Relaxed crystal structures

BeB2C2 (Pnnm), relaxed in r2SCAN:
{"group": "Pnnm", "cell": {"a": 4.67, "b": 4.825, "c": 2.727}, "sites": [["Be", "2a", 0, 0, 0], ["B", "4g", 0.1551, 0.3484, 0], ["C", "4g", 0.2273, 0.6883, 0]]}

MgB2C2 (Pnnm), relaxed in r2SCAN:
{"group": "Pnnm", "cell": {"a": 4.857, "b": 5.355, "c": 2.859}, "sites": [["Mg", "2a", 0, 0, 0], ["B", "4g", 0.1582, 0.3475, 0], ["C", "4g", 0.2077, 0.6758, 0]]}

BeB2N2 (Pnnm), relaxed in r2SCAN:
{"group": "Pnnm", "cell": {"a": 4.131, "b": 6.381, "c": 2.616}, "sites": [["Be", "2a", 0, 0, 0], ["B", "4g", 0.0581, 0.3617, 0], ["N", "4g", 0.2343, 0.8096, 0]]}

BeB2N2 (Pnnm), relaxed in r2SCAN:
{"group": "Pnnm", "cell": {"a": 4.042, "b": 6.281, "c": 2.49}, "sites": [["Be", "2a", 0, 0, 0], ["B", "4g", 0.435, 0.8605, 0], ["N", "4g", 0.2989, 0.3238, 0]]}

FeBe2B2 (Pnnm), relaxed in r2SCAN:
{"group": "Pnnm", "cell": {"a": 4.552, "b": 5.791, "c": 3.092}, "sites": [["Fe", "2a", 0, 0, 0], ["Be", "4g", 0.1773, 0.3605, 0], ["B", "4g", 0.256, 0.6739, 0]]}

FeBe2B2 (C2/m), relaxed in r2SCAN:
{"group": "C2/m", "cell": {"a": 7.191, "b": 3.026, "c": 4.603, "beta": 125.39}, "sites": [["Fe", "2a", 0, 0, 0], ["Be", "4i", 0.3646, 0, 0.5388], ["B", "4i", 0.3183, 0, 0.063]]}

WB4 (Immm), relaxed in r2SCAN:
{"group": "Immm", "cell": {"a": 2.975, "b": 4.972, "c": 5.771}, "sites": [["W", "2a", 0, 0, 0], ["B", "8l", 0, 0.1905, 0.3451]]}

CrB2C2 (Pnnm), relaxed in r2SCAN:
{"group": "Pnnm", "cell": {"a": 4.688, "b": 6.419, "c": 2.737}, "sites": [["Cr", "2a", 0, 0, 0], ["B", "4g", 0.362, 0.2339, 0], ["C", "4g", 0.3087, 0.7412, 0]]}

TiB2C2 (Pnnm), relaxed in r2SCAN:
{"group": "Pnnm", "cell": {"a": 4.711, "b": 5.525, "c": 2.939}, "sites": [["Ti", "2a", 0, 0, 0], ["B", "4g", 0.147, 0.3693, 0], ["C", "4g", 0.2035, 0.6621, 0]]}
